Relaxed surfaces of Ni3MnFe2O8 (Imma)

Miller indices refer to the conventional cell with roughly a = 5.8 Å, b = 11.8 Å, c = 8.3 Å. A slab's termination, or an adsorbate's site, needn't be the most stable one. Unless it was free, the lattice is the bulk crystal's, which may come from another functional.

A (001) slab (16 Fe, 8 Mn, 24 Ni and 64 O atoms, net moment 2 μB), relaxed in r2SCAN+U with the first 57 atoms held:
112
Lattice="5.839 0 0 0 11.8971 0 0 0 31.1091" pbc="T T F"
O 2.919 8.923 11.4
O 2.919 2.981 11.591
Fe 0 7.375 12.336
Fe 0 10.475 12.343
Mn 2.919 8.913 13.307
O 1.589 1.579 13.395
O 4.25 1.579 13.395
O 1.585 4.368 13.397
O 4.254 4.368 13.397
Ni 2.919 5.943 13.397
O 1.589 7.528 13.397
O 4.25 7.528 13.397
O 1.585 10.317 13.396
O 4.254 10.317 13.396
Ni 2.919 11.892 13.395
Mn 2.919 2.965 13.485
Fe 0 4.527 14.45
Fe 0 1.426 14.456
O 2.919 8.93 15.201
O 2.919 2.975 15.392
O 2.919 6.059 15.448
O 2.919 11.789 15.441
O 0 2.975 15.526
O 0 6.059 15.47
Ni 1.46 7.448 15.459
Ni 4.379 7.448 15.459
Ni 1.46 10.4 15.459
Ni 4.379 10.4 15.459
O 0 11.789 15.477
O 0 8.93 15.717
Fe 2.919 1.426 16.462
Fe 2.919 4.527 16.469
Mn 0 2.965 17.433
O 1.33 1.579 17.523
O 4.508 1.579 17.523
O 1.334 4.368 17.522
O 4.505 4.368 17.522
Ni 0 5.943 17.521
O 1.33 7.528 17.521
O 4.508 7.528 17.521
O 1.334 10.317 17.523
O 4.505 10.317 17.523
Ni 0 11.892 17.523
Mn 0 8.913 17.611
Fe 2.919 7.375 18.582
Fe 2.919 10.475 18.576
O 0 2.981 19.327
O 0 8.923 19.518
O 0 0.111 19.574
O 2.919 0.111 19.596
Ni 1.46 1.499 19.585
Ni 4.379 1.499 19.585
Ni 1.46 4.452 19.585
Ni 4.379 4.452 19.585
O 0 5.841 19.567
O 2.919 5.841 19.603
O 2.919 8.923 19.652
O 2.919 3.071 7.074
Fe 2.919 1.664 8.288
Fe 2.919 4.354 8.281
O 1.267 1.503 9.196
O 4.572 1.503 9.196
Mn 0 2.945 9.174
O 1.296 4.449 9.187
O 4.542 4.449 9.187
O 1.291 7.549 9.289
O 4.548 7.549 9.289
O 1.289 10.278 9.281
O 4.55 10.278 9.281
Ni 0 11.807 9.349
Ni 0 6.026 9.366
Mn 0 8.91 9.472
Fe 2.919 7.384 10.288
Fe 2.919 10.467 10.262
O 0 2.986 11.227
O 0 0.11 11.347
O 2.919 0.102 11.317
Ni 1.449 1.509 11.328
Ni 4.39 1.509 11.328
Ni 1.45 4.439 11.341
Ni 4.389 4.439 11.341
O 0 5.833 11.345
O 2.919 5.841 11.327
O 0 8.926 11.28
O 2.919 2.984 19.808
Fe 0 7.372 20.58
Fe 0 10.477 20.588
Mn 2.919 8.913 21.53
Mn 2.919 2.972 21.645
O 1.593 7.549 21.6
O 4.246 7.549 21.6
O 1.591 10.293 21.605
O 4.248 10.293 21.605
O 1.605 1.592 21.679
O 4.234 1.592 21.679
O 1.603 4.348 21.685
O 4.236 4.348 21.685
Ni 2.919 5.944 21.686
Ni 2.919 11.891 21.685
Fe 0 1.45 22.808
Fe 0 4.507 22.818
O 2.919 8.922 23.463
O 0 6.196 23.633
O 2.919 6.315 23.641
Ni 1.413 7.481 23.617
Ni 4.426 7.481 23.617
Ni 1.414 10.372 23.618
Ni 4.425 10.372 23.618
O 2.919 11.536 23.643
O 0 11.65 23.629
O 0 2.977 23.747
O 0 8.922 23.892

A (110) slab (16 Fe, 8 Mn, 24 Ni and 64 O atoms), relaxed in r2SCAN+U:
112
Lattice="8.2521 0 0 0 13.2528 0 0 0 24.7709" pbc="T T F"
O 2.477 12.428 6.853
O 5.78 11.862 7.19
Mn 4.025 11.796 7.448
O 0.15 3.335 7.656
O 4.162 10.04 7.82
Fe 1.296 0.036 7.937
Ni 1.952 3.405 7.932
Ni 6.194 10.054 7.875
O 3.931 3.516 8
O 8.213 9.951 8.082
O 6.105 1.415 8.4
Fe 5.844 6.287 8.416
O 1.865 7.988 8.426
O 6.395 8.144 8.449
O 2.165 1.534 8.493
Ni 4.198 1.599 8.507
Ni 0.015 8.151 8.576
Fe 7.208 2.801 8.882
O 8.191 6.32 8.994
O 4.083 12.771 8.998
Ni 6.196 12.799 9.007
O 4.042 6.018 9.135
Ni 1.979 6.185 9.147
Fe 2.976 9.29 9.094
O 0.014 12.574 9.098
O 6.115 4.397 9.439
Mn 4.144 4.198 9.678
O 2.001 10.799 9.711
O 2.237 4.213 9.779
Mn 0.068 10.755 9.764
O 6.426 10.777 9.788
Ni 2.034 2.202 10.427
O 4.094 2.35 10.372
Ni 6.16 8.825 10.446
O 8.226 8.947 10.442
O 8.218 2.243 10.535
Fe 7.248 5.592 10.496
Fe 3.042 12.144 10.525
O 4.094 8.835 10.579
O 6.193 0.089 10.978
Ni 8.224 0.218 11.024
O 2.02 0.303 11.101
O 2.047 6.738 11.055
Ni 4.093 6.841 11.064
O 6.144 6.934 11.133
O 4.109 4.862 11.558
O 0.006 11.48 11.587
Fe 5.171 1.465 11.664
Ni 2.052 4.847 11.733
Ni 6.188 11.478 11.731
O 8.241 4.708 11.83
Fe 1.029 8.094 11.79
O 4.117 11.335 11.848
O 6.238 2.876 12.332
O 1.784 2.864 12.365
Mn 8.139 2.874 12.351
Mn 4.018 9.512 12.438
O 5.912 9.502 12.396
O 2.113 9.487 12.454
O 8.243 1.034 12.917
Ni 2.056 0.885 13.028
Fe 5.168 4.273 12.997
O 4.125 7.666 12.959
Ni 6.182 7.53 13.051
Fe 1.029 10.893 13.107
O 4.138 0.896 13.176
O 8.232 7.497 13.221
O 2.015 5.443 13.656
Ni 8.209 5.533 13.733
O 6.166 5.635 13.743
O 6.161 12.083 13.673
Ni 4.103 12.156 13.739
O 2.067 12.27 13.771
O 8.212 3.529 14.212
O 4.098 10.139 14.233
Fe 7.226 0.212 14.275
O 4.099 3.419 14.333
Ni 2.031 3.544 14.292
Fe 3.122 6.797 14.282
O 8.202 10 14.405
Ni 6.154 10.177 14.362
O 2.29 1.592 14.938
Mn 4.187 1.611 14.988
O 6.354 8.137 15.009
O 6.135 1.537 15.131
Mn 8.251 8.182 15.118
O 1.972 7.974 15.329
O 4.137 13.054 15.62
Ni 6.091 6.171 15.652
O 8.166 6.346 15.661
Ni 2.083 12.819 15.744
Fe 7.154 3.058 15.755
O 4.012 6.025 15.805
O 8.201 12.789 15.783
Fe 3.079 9.567 15.904
Ni 4.116 4.197 16.198
O 2.239 4.171 16.288
Fe 1.729 6.087 16.337
Ni 0.066 10.778 16.26
O 6.255 10.853 16.307
O 5.959 4.349 16.354
O 1.983 10.958 16.381
O 3.975 2.387 16.703
Fe 5.635 12.539 16.664
Ni 2.039 2.359 16.837
O 8.046 8.851 16.793
Ni 6.053 8.972 16.855
O 0.152 2.472 17.048
O 4.248 8.889 17.08
Mn 0.009 0.585 17.461
O 1.847 0.621 17.459
O 6.532 0.211 17.923

A (121) slab (24 Fe, 12 Mn, 36 Ni and 96 O atoms), relaxed in r2SCAN+U with the first 62 atoms held:
168
Lattice="10.109 0 0 -3.3638 15.2453 0 0 0 25.0871" pbc="T T F"
O 4.134 0.596 10.507
O 9.189 0.595 10.508
O 2.452 8.218 10.507
O 7.507 8.218 10.508
Fe 4.185 4.084 10.86
Fe 2.503 11.706 10.86
O 8.412 5.476 11.225
O 6.73 13.099 11.225
O 1.734 1.723 11.329
Ni 7.577 3.644 11.292
Ni 4.209 7.472 11.305
O 0.052 9.346 11.329
Ni 5.895 11.266 11.292
Ni 2.527 15.095 11.305
O 6.945 1.649 11.411
O 3.352 5.649 11.359
O 5.263 9.271 11.411
O 1.67 13.272 11.359
Fe 0.861 3.318 11.815
Fe -0.821 10.941 11.815
Mn 3.291 1.042 12.195
O 0.911 6.856 12.207
O 5.966 6.856 12.207
Mn 1.609 8.665 12.195
O -0.771 14.479 12.207
O 4.284 14.479 12.207
Mn 8.491 0.978 12.275
O 4.133 2.77 12.254
O 9.186 2.77 12.253
Mn 6.809 8.601 12.275
O 2.451 10.392 12.254
O 7.504 10.393 12.253
Fe -0.864 6.304 12.643
Fe -2.546 13.926 12.643
O 4.837 0.345 13.038
O 3.155 7.967 13.038
O -0.061 0.281 13.128
O 6.743 3.978 13.095
O -1.743 7.904 13.128
O 5.061 11.601 13.095
Ni 5.891 2.153 13.151
O 1.694 4.146 13.234
Ni 2.523 5.982 13.165
Ni 4.209 9.776 13.151
O 0.012 11.769 13.234
Ni 0.841 13.604 13.165
Fe 5.91 5.543 13.593
Fe 4.228 13.165 13.593
O 2.596 1.411 13.949
O 7.649 1.412 13.948
O 0.914 9.034 13.949
O 5.967 9.035 13.948
Ni 3.365 3.327 14.093
Ni 8.417 3.328 14.092
Ni 1.683 10.95 14.093
Ni 6.735 10.951 14.092
O -0.921 5.238 14.227
O 4.135 5.237 14.227
O -2.602 12.86 14.227
O 2.453 12.86 14.227
Fe 0.812 1.103 14.579
Fe -0.87 8.726 14.579
O 5.353 5.53 7.274
O 3.671 13.153 7.274
O 8.459 1.142 7.524
O 6.777 8.764 7.524
O 4.195 0.197 7.555
O 2.513 7.82 7.555
Ni 9.423 2.788 7.724
O 0.278 4.563 7.666
Ni 1.075 6.449 7.707
Fe 6.522 7.008 7.717
Ni 7.741 10.41 7.724
O -1.404 12.185 7.666
Ni -0.607 14.071 7.707
Fe 4.84 14.631 7.717
Fe 3.903 6.511 8.03
Fe 2.222 14.134 8.03
O 5.96 2.395 8.442
O 4.278 10.018 8.442
O 0.953 2.083 8.458
Mn 6.585 4.172 8.465
O -0.729 9.706 8.458
Mn 4.903 11.794 8.465
Mn 1.76 3.782 8.635
O 7.624 5.804 8.576
Mn 0.078 11.405 8.635
O 5.942 13.426 8.576
O 2.511 5.506 8.664
O 0.829 13.128 8.664
Fe 4.34 1.586 8.856
Fe 2.659 9.209 8.856
O 8.223 3.388 9.2
O 6.541 11.01 9.2
O 3.404 3.141 9.349
O 0.096 6.949 9.308
O 5.116 7.238 9.335
O 1.722 10.764 9.349
O -1.586 14.572 9.308
O 3.435 14.861 9.335
Ni 7.545 1.5 9.382
Ni -0.793 5.134 9.435
Ni 5.863 9.123 9.382
Ni -2.475 12.757 9.435
Fe 0.88 0.854 9.871
Fe -0.802 8.477 9.871
O 0.829 4.431 10.368
O 5.932 4.488 10.363
Ni 1.681 6.262 10.431
Ni 6.766 6.316 10.447
O -0.853 12.054 10.368
O 4.25 12.111 10.363
Ni -0.001 13.885 10.431
Ni 5.084 13.939 10.447
Ni 4.197 0.653 15
O 5.017 2.501 14.98
Ni 0.823 4.51 15.003
O 6.825 6.38 15.015
Ni 2.515 8.276 15
O 3.335 10.123 14.98
Ni -0.858 12.133 15.003
O 5.143 14.003 15.015
O -0.019 2.663 15.077
O 1.883 6.319 15.101
O -1.701 10.286 15.077
O 0.201 13.941 15.101
Fe 7.625 0.317 15.546
Fe 5.943 7.94 15.546
O 4.158 7.411 15.904
O 2.476 15.034 15.904
O 2.557 3.88 15.95
O 7.636 3.887 16.017
Mn 3.459 5.625 16.028
Mn 8.361 5.666 15.967
O -0.814 7.408 15.993
O 0.875 11.503 15.95
O 5.954 11.51 16.017
Mn 1.777 13.247 16.028
Mn 6.679 13.289 15.967
O -2.496 15.03 15.993
Fe 5.791 3.331 16.442
Fe 4.109 10.954 16.442
O -0.194 4.959 16.737
O -1.876 12.582 16.737
O 4.95 4.869 16.759
Ni 0.902 6.665 16.824
O 3.268 12.491 16.759
Ni -0.78 14.287 16.824
O 3.293 0.967 16.898
Ni 9.251 3.017 16.866
O 1.611 8.59 16.898
Ni 7.569 10.64 16.866
O 8.459 1.197 16.952
O 6.777 8.82 16.952
Fe 2.307 2.493 17.152
Fe 0.625 10.115 17.152
O 7.688 6.318 17.543
O 6.006 13.941 17.543
Ni 5.058 0.39 17.61
Ni 9.988 0.382 17.556
O 2.666 6.19 17.613
Ni 3.376 8.013 17.61
Ni 8.306 8.004 17.556
O 0.984 13.813 17.613
O 5.833 2.082 17.662
O 4.152 9.705 17.662
O 0.666 2.089 17.823
O -1.015 9.712 17.823

A (011) slab (16 Fe, 8 Mn, 24 Ni and 64 O atoms), relaxed in r2SCAN+U:
112
Lattice="5.839 0 0 0 14.4789 0 0 0 27.8413" pbc="T T F"
O 2.919 3.598 7.412
O 0 10.791 7.437
Ni 0 14.336 7.484
O 1.334 13.13 7.986
O 4.505 13.13 7.986
Ni 1.543 2.503 8.106
Ni 4.296 2.503 8.106
O 1.548 5.835 8.093
O 4.291 5.835 8.093
Ni 1.402 9.616 8.14
Ni 4.437 9.616 8.14
O 0 1.368 8.599
O 2.919 1.183 8.671
Mn 2.919 4.905 8.791
Fe 0 6.548 8.753
O 0 8.442 8.804
O 2.919 8.687 8.768
Mn 0 11.995 8.83
Fe 2.919 13.813 8.756
O 1.562 3.598 9.712
O 4.277 3.598 9.712
O 1.329 10.907 9.664
O 4.51 10.907 9.664
Fe 2.919 7.806 10.4
O 0 13.23 10.406
Fe 0 0.619 10.45
O 2.919 5.942 10.46
Ni 2.919 2.385 10.579
Fe 0 4.141 10.643
O 0 6.012 10.611
Ni 0 9.552 10.572
Fe 2.919 11.366 10.627
O 2.919 13.249 10.552
O 1.571 1.064 11.4
O 4.268 1.064 11.4
O 1.35 8.288 11.423
O 4.489 8.288 11.423
Mn 0 7.08 12.144
Mn 2.919 14.326 12.132
Fe 2.919 5.292 12.207
Fe 0 12.524 12.17
O 2.919 3.435 12.309
O 0 10.684 12.264
O 2.919 10.685 12.318
O 0 3.441 12.359
O 1.332 5.999 13.024
O 4.507 5.999 13.024
O 1.588 13.25 12.974
O 4.251 13.25 12.974
Ni 1.461 2.306 13.099
Ni 4.378 2.306 13.099
Ni 1.459 9.527 13.083
Ni 4.38 9.527 13.083
O 2.919 0.94 13.678
O 0 8.189 13.7
Ni 0 4.704 13.932
Ni 2.919 11.933 13.915
O 2.919 8.469 14.127
O 0 1.239 14.154
Ni 1.461 7.12 14.749
Ni 4.378 7.12 14.749
Ni 1.458 14.342 14.739
Ni 4.38 14.342 14.739
O 1.585 10.644 14.815
O 4.254 10.644 14.815
O 1.335 3.397 14.867
O 4.504 3.397 14.867
O 0 5.968 15.523
O 0 13.208 15.523
O 2.919 13.209 15.48
O 2.919 5.96 15.565
Fe 0 11.353 15.623
Mn 0 2.303 15.719
Fe 2.919 4.122 15.662
Mn 2.919 9.546 15.702
O 1.343 1.1 16.439
O 4.496 1.1 16.439
O 1.573 8.353 16.409
O 4.266 8.353 16.409
Fe 0 5.283 17.21
O 2.919 10.636 17.224
Fe 2.919 12.508 17.197
O 0 3.396 17.29
Ni 2.919 7.081 17.266
Ni 0 14.249 17.264
Fe 2.919 1.55 17.389
O 2.919 3.415 17.43
Fe 0 8.842 17.43
O 0 10.704 17.374
O 1.361 13.044 18.125
O 4.478 13.044 18.125
O 1.585 5.737 18.173
O 4.254 5.737 18.173
Mn 2.919 4.636 19.019
O 2.919 8.202 19.016
Fe 0 2.833 19.082
O 0 7.973 19.071
Fe 2.919 10.104 19.077
Mn 0 11.713 19.053
O 2.919 0.794 19.238
O 0 0.98 19.162
Ni 1.517 7.039 19.688
Ni 4.322 7.039 19.688
O 1.359 10.81 19.725
O 4.48 10.81 19.725
Ni 1.375 14.14 19.729
Ni 4.464 14.14 19.729
O 1.588 3.516 19.859
O 4.251 3.516 19.859
Ni 2.919 2.303 20.352
O 2.919 5.872 20.383
O 0 13.043 20.412
